Relaxed structures from a DFT study of these cases:
- bis(cyclopentadienyl)dihydridomolybdenum adsorbed on a full inhibitor layer of bis(dimethylamino)dimethylsilane (bound by SiMe2(NMe2)2 + H* → SiC4H12N* + C2H7N; 2.1 per nm²) on amorphous SiO2 with 4.1 OH per nm²
- the reaction O-H* + MoCp2H2 → O-MoH(C5H5)2* + H2 (MoCp2H2 = bis(cyclopentadienyl)dihydridomolybdenum) at a full inhibitor layer of bis(dimethylamino)dimethylsilane (bound by SiMe2(NMe2)2 + H* → SiC4H12N* + C2H7N; 2.1 per nm²) on amorphous SiO2 with 4.1 OH per nm²
- the reaction O-[C4H12NSi]* + MoCp2H2 → O-MoH(C5H5)2* + [C4H12NSi]H (MoCp2H2 = bis(cyclopentadienyl)dihydridomolybdenum) at a full inhibitor layer of bis(dimethylamino)dimethylsilane (bound by SiMe2(NMe2)2 + H* → SiC4H12N* + C2H7N; 2.1 per nm²) on amorphous SiO2 with 4.1 OH per nm²
- bis(cyclopentadienyl)dihydridomolybdenum adsorbed on a full inhibitor layer of bis(dimethylamino)dimethylsilane (bound by SiMe2(NMe2)2 + H* → SiC4H12N* + C2H7N; 2.1 per nm²), less one molecule per cell, on amorphous SiO2 with 4.1 OH per nm²
- the reaction O-H* + MoCp2H2 → O-MoH(C5H5)2* + H2 (MoCp2H2 = bis(cyclopentadienyl)dihydridomolybdenum) at a full inhibitor layer of bis(dimethylamino)dimethylsilane (bound by SiMe2(NMe2)2 + H* → SiC4H12N* + C2H7N; 2.1 per nm²), less one molecule per cell, on amorphous SiO2 with 4.1 OH per nm²
- the reaction O-[C4H12NSi]* + MoCp2H2 → O-MoH(C5H5)2* + [C4H12NSi]H (MoCp2H2 = bis(cyclopentadienyl)dihydridomolybdenum) at a full inhibitor layer of bis(dimethylamino)dimethylsilane (bound by SiMe2(NMe2)2 + H* → SiC4H12N* + C2H7N; 2.1 per nm²), less one molecule per cell, on amorphous SiO2 with 4.1 OH per nm²

They can include metastable forms and reference structures, such as a clean host or a free molecule. Learned potentials proposed many of the starting structures, and made any amorphous part.

A slab (C18H44MoN2O60Si31), relaxed in r2SCAN+rVV10 with the first 34 atoms held:
156
Lattice="12.0481 0 0 -0.1842 12.0409 0 0 0 30" pbc="T T F"
H 6.495 8.504 6
H 1.397 2.37 6.221
H 5.891 4.253 6.189
H 11.44 11.547 6.235
O 0.269 11.591 6.618
O 0.771 2.226 6.933
O 8.161 3.645 7.092
H 10.633 4.226 7.212
Si 6.606 3.958 7.436
Si 6.571 8.685 7.449
Si 0.771 0.764 7.654
O 7.192 10.182 7.744
H 2.94 4.14 7.884
Si 9.444 3.98 8.027
O 5.941 2.668 8.148
O 7.549 7.546 8.092
O 5.076 8.57 8.086
O 2.237 0.405 8.21
O 6.488 5.182 8.481
O 9.145 0.083 8.704
O 11.695 0.874 8.784
O 9.067 5.368 8.81
O 3.884 10.753 8.875
O 9.703 2.679 8.951
Si 7.654 6.183 8.968
Si 7.948 10.878 9.001
Si 3.326 0.06 9.346
Si 10.2 1.178 9.301
Si 4.285 9.267 9.312
O 8.806 9.659 9.647
O 2.968 8.441 9.835
O 6.863 11.426 10.101
O 5.329 9.28 10.562
O 2.308 11.819 10.685
Si 3.022 4.297 9.332
O 3.03 5.894 9.463
O 4.476 1.162 9.664
Si 5.37 2.514 9.663
O 4.389 3.743 9.994
O 1.812 3.604 10.159
O 7.316 6.461 10.521
Si 2.85 7.021 10.574
O 6.576 2.647 10.754
O 10.344 1.073 10.902
Si 9.183 9.492 11.224
O 1.403 6.778 11.269
O 10.654 10.049 11.507
O 11.757 3.228 11.561
O 4.127 7.037 11.589
Si 1.323 3.306 11.678
O 9.011 7.976 11.739
Si 7.087 11.496 11.708
O 9.092 3.152 11.861
Si 4.97 8.402 11.918
O 7.962 0.866 12.006
Si 10.505 2.292 11.956
Si 7.616 2.432 11.977
Si 7.669 7.093 11.96
Si 2.006 0.293 12.136
O 8.139 10.352 12.108
O 2.009 1.928 12.22
O 0.304 11.862 12.337
O 6.405 7.963 12.517
O 1.7 4.575 12.65
Si 1.157 6.115 12.735
O 5.842 11.376 12.733
Si 11.409 10.649 12.805
O 4 9.263 12.873
O 7.964 5.96 13.053
O 11.69 6.123 13.328
O 0.293 9.413 13.289
O 2.727 11.604 13.268
O 10.785 1.791 13.447
O 7.047 2.801 13.444
H 9.358 3.862 13.626
O 1.925 7.181 13.712
H 4.984 5.473 13.762
O 10.372 11.251 13.912
Si 3.373 10.284 13.964
Si 1.143 8.495 14.316
Si 5.934 11.361 14.392
O 9.306 4.238 14.516
Si 8.56 5.681 14.533
Si 10.293 0.724 14.585
H 8.015 10.553 14.558
O 8.693 1.028 14.705
H 4.969 3.97 14.677
C 4.766 5.04 14.743
Si 7.349 1.925 14.811
O 6.163 0.832 14.94
H 3.698 5.175 14.922
Si 11.286 6.504 14.886
O 9.692 6.789 14.929
O 2.294 9.478 14.883
O 7.13 10.407 14.907
O 4.552 10.746 14.947
H 5.866 8.155 15.108
O 0.039 7.867 15.321
O 7.419 5.644 15.657
H 0.255 10.782 15.83
H 2.077 3.346 15.922
O 11.722 5.342 15.892
O 11.057 0.887 15.952
Si 5.796 5.883 16.036
O 7.238 2.848 16.121
H 7.502 3.777 16.063
C 5.552 7.716 16.057
H 2.535 6.449 16.245
H 4.503 7.971 16.221
H 10.042 9.43 16.279
H 0.595 2.612 16.544
C 1.4 3.314 16.782
H 6.14 8.213 16.832
C -0.145 10.529 16.797
H 4.341 3.589 16.955
C 10.675 9.876 17.028
H 9.046 11.548 16.952
Si 0.714 5.002 17.125
H 9.833 2.879 17.219
C 2.054 6.298 17.213
H 1.638 7.258 17.531
H 1.967 2.911 17.625
N 5.546 5.188 17.578
H 9.991 5.604 17.692
H 7.791 1.283 17.805
C 4.86 3.944 17.844
Mo 10.394 12.037 17.811
H 2.844 6.018 17.916
C 0.404 10.971 18.015
C 9.787 2.21 18.065
H 1.342 11.487 18.14
H 5.557 3.157 18.159
C 8.724 1.324 18.339
C 10.431 9.886 18.437
H 6.822 6.591 18.485
H 4.114 4.075 18.642
N 11.811 5.031 18.562
C 10.484 5.597 18.664
C 6.298 5.664 18.721
H 9.608 9.404 18.939
C 10.848 1.971 18.97
H 11.77 2.523 19.014
H 7.049 4.927 19.043
H 10.498 6.63 19.047
C 11.537 10.562 19.046
H 9.866 4.999 19.347
C 9.103 0.501 19.441
H 5.637 5.859 19.577
H 1.427 4.502 19.728
C 10.414 0.915 19.841
C 0.448 4.978 19.835
H 8.297 11.801 19.917
H 11.697 10.676 20.104
H 0.61 5.977 20.269
H 11.921 4.391 20.564
H 10.959 0.548 20.694

A molecule (C4H13NSi), relaxed in r2SCAN+rVV10:
19
C4H13NSi
Si -0.405 -0.496 0.59
C 0.048 0.298 2.216
H -0.158 -0.399 3.031
H 1.11 0.551 2.25
H -0.525 1.205 2.415
C 0.414 -2.163 0.414
H 0.191 -2.775 1.291
H 1.499 -2.062 0.339
H 0.062 -2.714 -0.459
C -0.133 1.957 -0.649
N 0.104 0.527 -0.708
C 0.063 0.035 -2.072
H -0.05 2.32 0.375
H 0.613 2.487 -1.252
H -1.126 2.239 -1.034
H 0.29 -1.03 -2.105
H 0.81 0.553 -2.684
H -0.918 0.19 -2.55
H -1.889 -0.721 0.592

A slab (C18H46MoN2O60Si31), relaxed in r2SCAN+rVV10 with the first 34 atoms held:
158
Lattice="12.0481 0 0 -0.1842 12.0409 0 0 0 27.5" pbc="T T F"
H 6.495 8.504 6
H 1.397 2.37 6.221
H 5.891 4.253 6.189
H 11.44 11.547 6.235
O 0.269 11.591 6.618
O 0.771 2.226 6.933
O 8.161 3.645 7.092
H 10.633 4.226 7.212
Si 6.606 3.958 7.436
Si 6.571 8.685 7.449
Si 0.771 0.764 7.654
O 7.192 10.182 7.743
H 2.94 4.14 7.884
Si 9.444 3.98 8.027
O 5.941 2.668 8.148
O 7.549 7.546 8.092
O 5.076 8.57 8.086
O 2.237 0.405 8.21
O 6.488 5.182 8.481
O 9.145 0.083 8.704
O 11.695 0.874 8.784
O 9.067 5.368 8.81
O 3.884 10.753 8.875
O 9.703 2.679 8.951
Si 7.654 6.183 8.968
Si 7.948 10.878 9
Si 3.326 0.06 9.347
Si 10.2 1.178 9.301
Si 4.285 9.267 9.312
O 8.806 9.659 9.647
O 2.968 8.441 9.835
O 6.863 11.426 10.101
O 5.329 9.28 10.562
O 2.308 11.819 10.685
Si 3.022 4.294 9.33
O 3.018 5.889 9.464
O 4.474 1.163 9.66
Si 5.367 2.513 9.663
O 4.392 3.747 9.992
O 1.816 3.579 10.144
O 7.32 6.451 10.527
Si 2.848 7.021 10.573
O 6.56 2.624 10.77
O 10.343 1.078 10.898
Si 9.179 9.483 11.228
O 1.402 6.786 11.271
O 11.745 3.258 11.536
O 10.645 10.034 11.543
O 4.131 7.033 11.581
Si 1.316 3.304 11.664
O 9 7.971 11.744
Si 7.079 11.503 11.702
O 9.066 3.163 11.834
Si 10.489 2.324 11.918
Si 4.966 8.401 11.918
O 7.972 0.86 12.029
Si 7.602 2.424 11.994
Si 7.662 7.081 11.972
Si 2.001 0.275 12.142
O 8.124 10.346 12.11
O 1.965 1.911 12.218
O 0.315 11.803 12.362
O 6.4 7.962 12.521
O 1.72 4.573 12.622
Si 1.176 6.115 12.739
O 5.816 11.39 12.702
O 3.995 9.256 12.876
Si 11.405 10.611 12.851
O 7.955 5.968 13.085
O 11.72 6.098 13.348
O 2.738 11.599 13.269
O 10.763 1.81 13.403
O 0.22 9.353 13.384
O 7.051 2.786 13.469
H 9.315 3.855 13.578
O 1.945 7.183 13.708
O 10.363 11.262 13.929
H 4.975 5.83 13.96
Si 3.364 10.271 13.974
H 7.901 10.332 14.175
Si 1.14 8.457 14.378
Si 5.926 11.359 14.359
Si 10.29 0.739 14.53
O 9.289 4.193 14.482
Si 8.577 5.653 14.552
O 8.724 1.058 14.779
H 4.797 4.294 14.799
O 7.168 10.419 14.796
O 6.183 0.811 14.941
Si 7.351 1.926 14.853
C 4.736 5.377 14.926
Si 11.324 6.423 14.925
O 9.735 6.729 14.941
O 2.287 9.473 14.896
O 4.56 10.734 14.94
H 1.068 2.59 14.97
H 2.383 3.741 15.235
H 3.704 5.646 15.159
O 0.115 7.745 15.41
H 6.134 8.304 15.409
C 1.64 3.118 15.736
O 7.464 5.605 15.705
O 11.159 0.894 15.858
O 11.71 5.183 15.851
H 7.478 3.764 16.119
O 7.224 2.831 16.166
Si 5.908 6.003 16.22
H 9.123 9.294 16.207
H 2.179 2.367 16.319
H 11.15 1.764 16.37
C 5.906 7.844 16.372
H 4.938 8.224 16.705
Si 0.505 4.137 16.788
H 11.25 10.851 16.84
H 4.351 3.726 17.028
C 9.786 9.154 17.047
H 9.705 4.301 17.146
H 6.667 8.198 17.073
H 7.199 10.569 17.095
C 10.912 9.977 17.374
N 11.362 3.05 17.49
H 2.196 5.721 17.645
H 8.847 0.687 17.743
N 5.617 5.253 17.724
C 10.097 3.65 17.925
C 4.916 3.997 17.919
H 9.006 7.265 17.993
C 9.71 8.082 17.996
H 9.357 2.868 18.117
H 5.606 3.174 18.139
C 1.385 5.133 18.084
C 7.467 10.864 18.095
H 0.807 1.744 18.224
C 8.25 12.013 18.437
C 11.893 2.156 18.532
C 11.526 9.401 18.52
H 0.693 5.833 18.56
H 11.213 1.312 18.688
H 4.212 4.087 18.755
H 10.216 4.237 18.847
H 6.842 6.621 18.758
H 1.822 4.503 18.861
C 6.366 5.65 18.902
C 10.792 8.252 18.902
H 0.344 9.788 19.03
Mo 9.353 10.095 19.024
H 7.15 4.921 19.152
C 7.101 10.186 19.302
H 6.463 9.322 19.393
H -0.022 2.677 19.489
H 5.703 5.732 19.772
H 11.001 7.629 19.756
C 8.537 0.007 19.851
H 10.47 10.988 19.915
H 9.076 0.741 20.428
C 7.661 10.932 20.381
H 9.403 9.314 20.516
H 7.582 10.682 21.426

A slab (C18H46MoN2O60Si31), relaxed in r2SCAN+rVV10 with the first 34 atoms held:
158
Lattice="12.0481 0 0 -0.1842 12.0409 0 0 0 27.5" pbc="T T F"
H 6.495 8.504 6
H 1.397 2.37 6.221
H 5.891 4.253 6.189
H 11.44 11.547 6.235
O 0.269 11.591 6.618
O 0.771 2.226 6.933
O 8.161 3.645 7.092
H 10.633 4.226 7.212
Si 6.606 3.958 7.436
Si 6.571 8.685 7.449
Si 0.771 0.764 7.654
O 7.192 10.182 7.743
H 2.94 4.14 7.884
Si 9.444 3.98 8.027
O 5.941 2.668 8.148
O 7.549 7.546 8.092
O 5.076 8.57 8.086
O 2.237 0.405 8.21
O 6.488 5.182 8.481
O 9.145 0.083 8.704
O 11.695 0.874 8.784
O 9.067 5.368 8.81
O 3.884 10.753 8.875
O 9.703 2.679 8.951
Si 7.654 6.183 8.968
Si 7.948 10.878 9
Si 3.326 0.06 9.347
Si 10.2 1.178 9.301
Si 4.285 9.267 9.312
O 8.806 9.659 9.647
O 2.968 8.441 9.835
O 6.863 11.426 10.101
O 5.329 9.28 10.562
O 2.308 11.819 10.685
Si 3.022 4.295 9.331
O 3.014 5.889 9.472
O 4.472 1.163 9.66
Si 5.366 2.512 9.663
O 4.392 3.747 9.991
O 1.815 3.58 10.145
O 7.317 6.452 10.524
Si 2.849 7.024 10.579
O 6.56 2.615 10.77
O 10.346 1.081 10.898
Si 9.185 9.482 11.225
O 1.404 6.795 11.285
O 11.743 3.265 11.537
O 10.653 10.033 11.532
O 4.13 7.036 11.587
Si 1.313 3.309 11.663
O 9.01 7.967 11.733
Si 7.092 11.495 11.705
O 9.063 3.167 11.825
Si 10.486 2.33 11.917
Si 4.972 8.4 11.919
O 7.978 0.856 12.037
Si 7.604 2.42 11.992
Si 7.667 7.085 11.965
Si 1.997 0.281 12.139
O 8.135 10.342 12.108
O 1.962 1.917 12.219
O 0.311 11.813 12.368
O 6.409 7.968 12.514
O 1.718 4.577 12.624
Si 1.182 6.119 12.749
O 5.839 11.378 12.72
Si 11.393 10.623 12.847
O 3.998 9.262 12.871
O 7.971 5.969 13.071
O 2.741 11.608 13.263
O 10.75 1.826 13.406
O 11.73 6.099 13.369
O 0.213 9.367 13.388
O 7.058 2.784 13.466
H 9.316 3.867 13.581
O 1.943 7.191 13.725
O 10.328 11.274 13.904
Si 3.367 10.279 13.961
Si 1.139 8.474 14.376
H 7.976 10.39 14.402
Si 5.945 11.351 14.374
Si 10.301 0.749 14.538
O 9.288 4.211 14.484
Si 8.587 5.673 14.54
O 8.742 1.097 14.841
Si 7.351 1.949 14.863
Si 11.321 6.448 14.934
O 9.736 6.765 14.927
O 2.287 9.49 14.892
O 7.134 10.378 14.871
O 4.557 10.746 14.937
O 6.207 0.804 14.952
H 1.578 2.945 15.083
H 5.832 8.247 15.211
H 4.777 6.829 15.27
O 0.109 7.777 15.421
H 2.59 4.339 15.484
O 7.457 5.644 15.679
O 11.228 0.848 15.828
C 1.954 3.556 15.908
O 11.671 5.226 15.9
C 5.361 7.524 15.881
H 7.245 3.849 16.048
O 7.151 2.887 16.147
H 11.345 1.727 16.313
H 2.591 2.923 16.531
H 4.675 8.072 16.528
Si 6.691 6.631 16.816
H 8.359 8.443 16.782
Si 0.552 4.285 16.87
H 3.569 11.837 16.946
H 9.732 3.94 17.039
H 5.397 10.184 17.126
H 5.126 2.082 17.38
N 11.564 2.977 17.421
H 4.01 5.978 17.443
C 8.035 7.702 17.517
H 7.469 11.869 17.544
C 10.194 3.326 17.811
H 4.361 4.29 17.831
H 8.912 7.111 17.791
C 3.769 0.354 17.869
H 9.595 2.417 17.915
N 5.998 5.627 18.005
H 1.618 6.227 17.964
C 4.495 1.571 18.091
C 4.587 5.329 18.101
C 5.873 10.375 18.073
H 1.174 1.886 18.156
C 1.103 5.327 18.307
C 6.966 11.275 18.291
C 0.152 2.136 18.445
H 7.688 8.239 18.4
H 11.647 1.198 18.545
H 6.745 3.769 18.712
H 10.162 3.863 18.769
H 7.86 5.136 18.842
C 6.811 4.845 18.92
H 0.245 5.648 18.903
H 1.784 4.78 18.963
C 3.057 0.019 19.068
H 4.227 5.49 19.126
H 2.209 11.223 19.212
C 5.546 9.742 19.317
C 4.208 1.984 19.423
H 0.177 2.629 19.426
Mo 5.119 11.967 19.436
H 4.8 8.98 19.48
C 7.313 11.183 19.665
H 4.614 2.854 19.914
C 3.335 1.041 20.017
H 6.497 5.011 19.959
H 6.261 1.093 20.185
H 8.088 11.747 20.157
C 6.45 10.252 20.291
H 2.965 1.078 21.028
H 4.797 11.751 21.074
H 6.462 9.991 21.336

A slab (C18H46MoN2O60Si31), relaxed in r2SCAN+rVV10 with the first 34 atoms held:
158
Lattice="12.0481 0 0 -0.1842 12.0409 0 0 0 27.5" pbc="T T F"
H 6.495 8.504 6
H 1.397 2.37 6.221
H 5.891 4.253 6.189
H 11.44 11.547 6.235
O 0.269 11.591 6.618
O 0.771 2.226 6.933
O 8.161 3.645 7.092
H 10.633 4.226 7.212
Si 6.606 3.958 7.436
Si 6.571 8.685 7.449
Si 0.771 0.764 7.654
O 7.192 10.182 7.743
H 2.94 4.14 7.884
Si 9.444 3.98 8.027
O 5.941 2.668 8.148
O 7.549 7.546 8.092
O 5.076 8.57 8.086
O 2.237 0.405 8.21
O 6.488 5.182 8.481
O 9.145 0.083 8.704
O 11.695 0.874 8.784
O 9.067 5.368 8.81
O 3.884 10.753 8.875
O 9.703 2.679 8.951
Si 7.654 6.183 8.968
Si 7.948 10.878 9
Si 3.326 0.06 9.347
Si 10.2 1.178 9.301
Si 4.285 9.267 9.312
O 8.806 9.659 9.647
O 2.968 8.441 9.835
O 6.863 11.426 10.101
O 5.329 9.28 10.562
O 2.308 11.819 10.685
Si 3.021 4.295 9.33
O 3.018 5.89 9.465
O 4.473 1.163 9.66
Si 5.366 2.513 9.662
O 4.391 3.747 9.991
O 1.815 3.581 10.144
O 7.321 6.452 10.527
Si 2.847 7.021 10.574
O 6.559 2.625 10.769
O 10.342 1.08 10.898
Si 9.178 9.485 11.228
O 1.4 6.788 11.271
O 11.744 3.261 11.534
O 10.644 10.038 11.543
O 4.129 7.035 11.583
Si 1.314 3.307 11.663
O 8.999 7.973 11.745
Si 7.079 11.504 11.702
O 9.064 3.166 11.832
Si 10.487 2.328 11.916
Si 4.964 8.402 11.919
O 7.97 0.862 12.029
Si 7.6 2.426 11.993
Si 7.661 7.083 11.973
Si 2.001 0.277 12.142
O 8.125 10.349 12.111
O 1.965 1.914 12.216
O 0.315 11.807 12.363
O 6.399 7.964 12.521
O 1.716 4.576 12.623
Si 1.173 6.118 12.739
O 5.817 11.39 12.702
O 3.993 9.258 12.875
Si 11.403 10.617 12.852
O 7.953 5.971 13.087
O 11.717 6.102 13.349
O 2.739 11.602 13.268
O 10.762 1.817 13.402
O 0.217 9.358 13.386
O 7.049 2.79 13.467
H 9.311 3.861 13.577
O 1.941 7.188 13.707
O 10.361 11.269 13.93
H 4.924 5.956 14.03
Si 3.364 10.274 13.973
H 7.91 10.347 14.187
Si 1.137 8.461 14.378
Si 5.927 11.361 14.359
Si 10.288 0.747 14.53
O 9.287 4.199 14.483
Si 8.575 5.658 14.554
O 8.721 1.063 14.779
H 4.783 4.382 14.804
O 7.169 10.423 14.8
O 6.181 0.813 14.94
Si 7.348 1.93 14.852
Si 11.321 6.429 14.926
O 9.732 6.736 14.942
O 2.285 9.477 14.895
O 4.562 10.732 14.94
H 1.077 2.596 14.981
C 4.718 5.459 14.981
H 2.377 3.766 15.232
H 3.692 5.707 15.258
O 0.114 7.75 15.411
H 6.193 8.349 15.513
C 1.646 3.136 15.741
O 7.464 5.608 15.707
O 11.158 0.905 15.857
O 11.704 5.189 15.853
H 7.464 3.771 16.116
O 7.22 2.835 16.165
H 9.125 9.303 16.227
H 2.198 2.396 16.325
Si 5.928 6.029 16.265
H 11.149 1.776 16.37
C 5.973 7.865 16.467
Si 0.503 4.147 16.791
H 5.02 8.258 16.829
H 11.245 10.881 16.835
H 4.329 3.776 17.041
C 9.793 9.175 17.064
H 7.195 10.576 17.114
H 9.704 4.306 17.151
H 6.754 8.18 17.163
C 10.916 10.008 17.378
N 11.362 3.055 17.49
H 8.835 0.708 17.733
H 2.169 5.755 17.655
N 5.65 5.246 17.754
C 10.096 3.652 17.927
C 4.915 4.007 17.93
H 9.034 7.288 18.03
C 9.73 8.112 18.023
H 9.357 2.869 18.115
H 5.583 3.159 18.119
C 1.373 5.146 18.093
C 7.468 10.882 18.11
H 0.809 1.749 18.217
C 8.246 12.038 18.437
C 11.896 2.16 18.529
C 11.539 9.447 18.526
H 0.671 5.826 18.582
H 11.217 1.315 18.685
H 4.226 4.098 18.778
H 6.93 6.553 18.802
H 10.216 4.235 18.852
H 1.828 4.514 18.858
C 6.432 5.59 18.928
C 10.815 8.298 18.922
H 0.357 9.845 19.028
Mo 9.364 10.131 19.034
H 7.203 4.833 19.14
C 7.113 10.213 19.326
H 6.48 9.347 19.428
H -0.017 2.679 19.487
C 8.542 0.045 19.849
H 5.79 5.663 19.813
H 11.034 7.683 19.78
H 10.478 11.034 19.918
H 9.08 0.787 20.416
C 7.675 10.972 20.394
H 9.428 9.368 20.533
H 7.604 10.732 21.441

A slab (C8H34N2O60Si31), relaxed in r2SCAN+rVV10 with the first 34 atoms held:
135
Lattice="12.0481 0 0 -0.1842 12.0409 0 0 0 27.5" pbc="T T F"
H 6.495 8.504 6
H 1.397 2.37 6.221
H 5.891 4.253 6.189
H 11.44 11.547 6.235
O 0.269 11.591 6.618
O 0.771 2.226 6.933
O 8.161 3.645 7.092
H 10.633 4.226 7.212
Si 6.606 3.958 7.436
Si 6.571 8.685 7.449
Si 0.771 0.764 7.654
O 7.192 10.182 7.743
H 2.94 4.14 7.884
Si 9.444 3.98 8.027
O 5.941 2.668 8.148
O 7.549 7.546 8.092
O 5.076 8.57 8.086
O 2.237 0.405 8.21
O 6.488 5.182 8.481
O 9.145 0.083 8.704
O 11.695 0.874 8.784
O 9.067 5.368 8.81
O 3.884 10.753 8.875
O 9.703 2.679 8.951
Si 7.654 6.183 8.968
Si 7.948 10.878 9
Si 3.326 0.06 9.347
Si 10.2 1.178 9.301
Si 4.285 9.267 9.312
O 8.806 9.659 9.647
O 2.968 8.441 9.835
O 6.863 11.426 10.101
O 5.329 9.28 10.562
O 2.308 11.819 10.685
Si 3.018 4.295 9.33
O 3.01 5.889 9.472
O 4.473 1.164 9.662
Si 5.365 2.515 9.663
O 4.388 3.748 9.991
O 1.811 3.581 10.144
O 7.318 6.455 10.525
Si 2.847 7.024 10.578
O 6.558 2.634 10.772
O 10.342 1.075 10.899
Si 9.186 9.486 11.224
O 1.401 6.802 11.282
O 11.742 3.254 11.54
O 10.658 10.032 11.522
O 4.129 7.036 11.585
Si 1.312 3.306 11.663
O 9.008 7.972 11.736
Si 7.086 11.493 11.707
O 9.068 3.159 11.839
Si 10.489 2.317 11.924
Si 4.967 8.404 11.92
O 7.964 0.86 12.022
Si 7.601 2.423 11.992
Si 7.666 7.09 11.965
Si 2.003 0.28 12.141
O 8.143 10.351 12.109
O 1.97 1.918 12.217
O 0.315 11.814 12.356
O 6.403 7.964 12.518
O 1.702 4.58 12.622
Si 1.163 6.121 12.741
O 5.838 11.366 12.725
Si 11.413 10.611 12.831
O 3.992 9.257 12.877
O 7.968 5.972 13.07
O 11.702 6.119 13.344
O 2.737 11.604 13.268
O 10.769 1.803 13.409
O 0.24 9.354 13.351
O 7.063 2.786 13.472
H 9.306 3.863 13.572
O 1.933 7.172 13.732
H 5.029 5.609 13.772
O 10.369 11.247 13.915
Si 3.365 10.277 13.973
Si 1.136 8.466 14.37
H 7.98 10.414 14.417
Si 5.936 11.343 14.386
Si 10.298 0.719 14.526
O 9.31 4.215 14.472
Si 8.572 5.662 14.542
H 4.817 4.105 14.664
C 4.744 5.191 14.741
O 8.725 1.026 14.758
Si 7.363 1.91 14.846
O 6.184 0.809 14.939
H 0.984 2.636 14.879
H 3.699 5.465 14.906
Si 11.308 6.448 14.918
O 2.282 9.479 14.893
O 7.138 10.391 14.882
O 4.552 10.737 14.946
O 9.717 6.742 14.967
H 2.364 3.705 15.15
H 5.992 8.217 15.266
O 0.082 7.786 15.402
C 1.597 3.112 15.648
O 7.43 5.602 15.666
O 11.156 0.856 15.864
O 11.714 5.221 15.854
H 7.487 3.755 16.101
Si 5.822 5.901 16.071
H 2.099 2.315 16.201
O 7.265 2.815 16.162
C 5.652 7.736 16.185
H 4.608 8.016 16.345
H 11.168 1.732 16.355
Si 0.517 4.144 16.743
H 4.173 3.681 16.913
H 6.239 8.171 16.996
H 9.711 4.269 17.103
N 11.389 3.057 17.466
N 5.535 5.136 17.572
H 2.246 5.702 17.585
C 4.808 3.898 17.771
H 5.484 3.046 17.914
C 10.094 3.604 17.875
H 9.374 2.793 18.009
C 1.444 5.108 18.033
H 0.859 1.791 18.212
C 11.938 2.191 18.515
H 0.769 5.797 18.546
H 6.914 6.402 18.533
H 11.27 1.342 18.681
H 4.166 3.979 18.656
C 6.365 5.476 18.712
H 10.164 4.162 18.819
H 1.899 4.46 18.783
H 7.1 4.685 18.924
H 0.012 2.725 19.467
H 5.756 5.614 19.614

A slab (C8H34N2O60Si31), relaxed in r2SCAN+rVV10 with the first 34 atoms held:
135
Lattice="12.0481 0 0 -0.1842 12.0409 0 0 0 27.5" pbc="T T F"
H 6.495 8.504 6
H 1.397 2.37 6.221
H 5.891 4.253 6.189
H 11.44 11.547 6.235
O 0.269 11.591 6.618
O 0.771 2.226 6.933
O 8.161 3.645 7.092
H 10.633 4.226 7.212
Si 6.606 3.958 7.436
Si 6.571 8.685 7.449
Si 0.771 0.764 7.654
O 7.192 10.182 7.743
H 2.94 4.14 7.884
Si 9.444 3.98 8.027
O 5.941 2.668 8.148
O 7.549 7.546 8.092
O 5.076 8.57 8.086
O 2.237 0.405 8.21
O 6.488 5.182 8.481
O 9.145 0.083 8.704
O 11.695 0.874 8.784
O 9.067 5.368 8.81
O 3.884 10.753 8.875
O 9.703 2.679 8.951
Si 7.654 6.183 8.968
Si 7.948 10.878 9
Si 3.326 0.06 9.347
Si 10.2 1.178 9.301
Si 4.285 9.267 9.312
O 8.806 9.659 9.647
O 2.968 8.441 9.835
O 6.863 11.426 10.101
O 5.329 9.28 10.562
O 2.308 11.819 10.685
Si 3.018 4.295 9.33
O 3.009 5.889 9.473
O 4.473 1.164 9.662
Si 5.365 2.515 9.663
O 4.388 3.748 9.991
O 1.811 3.581 10.144
O 7.318 6.455 10.525
Si 2.846 7.025 10.579
O 6.557 2.634 10.772
O 10.342 1.075 10.899
Si 9.186 9.486 11.224
O 1.401 6.802 11.283
O 11.742 3.254 11.54
O 10.658 10.032 11.522
O 4.129 7.036 11.585
Si 1.312 3.306 11.663
O 9.008 7.972 11.736
Si 7.086 11.492 11.707
O 9.069 3.159 11.838
Si 10.489 2.317 11.923
Si 4.967 8.404 11.92
O 7.964 0.86 12.021
Si 7.601 2.423 11.992
Si 7.667 7.09 11.965
Si 2.004 0.281 12.141
O 8.143 10.351 12.109
O 1.97 1.918 12.217
O 0.315 11.814 12.356
O 6.403 7.964 12.518
O 1.702 4.58 12.622
Si 1.163 6.121 12.742
O 5.839 11.366 12.726
Si 11.413 10.611 12.831
O 3.992 9.257 12.877
O 7.968 5.972 13.07
O 11.702 6.119 13.345
O 2.737 11.604 13.268
O 10.769 1.802 13.409
O 0.241 9.354 13.35
O 7.064 2.786 13.472
H 9.306 3.863 13.571
O 1.933 7.172 13.732
H 5.039 5.597 13.76
O 10.37 11.246 13.915
Si 3.365 10.277 13.973
Si 1.136 8.466 14.37
H 7.982 10.418 14.424
Si 5.936 11.343 14.386
Si 10.298 0.718 14.526
O 9.311 4.215 14.472
Si 8.572 5.662 14.542
H 4.82 4.097 14.655
C 4.748 5.183 14.729
O 8.725 1.024 14.758
Si 7.364 1.909 14.846
O 6.184 0.809 14.939
H 0.98 2.64 14.876
H 3.702 5.458 14.887
Si 11.307 6.449 14.919
O 2.282 9.479 14.893
O 7.137 10.39 14.884
O 4.552 10.737 14.947
O 9.717 6.742 14.967
H 2.364 3.703 15.152
H 5.994 8.214 15.262
O 0.082 7.787 15.401
C 1.593 3.112 15.647
O 7.43 5.602 15.665
O 11.156 0.856 15.864
O 11.713 5.222 15.856
H 7.489 3.755 16.101
Si 5.819 5.896 16.063
H 2.093 2.311 16.198
O 7.267 2.815 16.162
C 5.642 7.731 16.176
H 4.595 8.007 16.321
H 11.167 1.732 16.355
Si 0.516 4.144 16.744
H 4.172 3.672 16.9
H 6.216 8.166 16.996
H 9.71 4.271 17.104
N 11.387 3.058 17.466
N 5.527 5.132 17.563
H 2.249 5.697 17.587
C 4.804 3.891 17.76
H 5.481 3.042 17.905
C 10.093 3.606 17.875
H 9.372 2.795 18.009
C 1.445 5.107 18.034
H 0.855 1.79 18.213
C 11.935 2.192 18.516
H 0.771 5.798 18.545
H 6.9 6.401 18.529
H 4.158 3.97 18.642
H 11.266 1.343 18.682
C 6.352 5.474 18.706
H 10.162 4.163 18.82
H 1.896 4.457 18.785
H 7.087 4.685 18.922
H 0.01 2.725 19.467
H 5.739 5.611 19.606
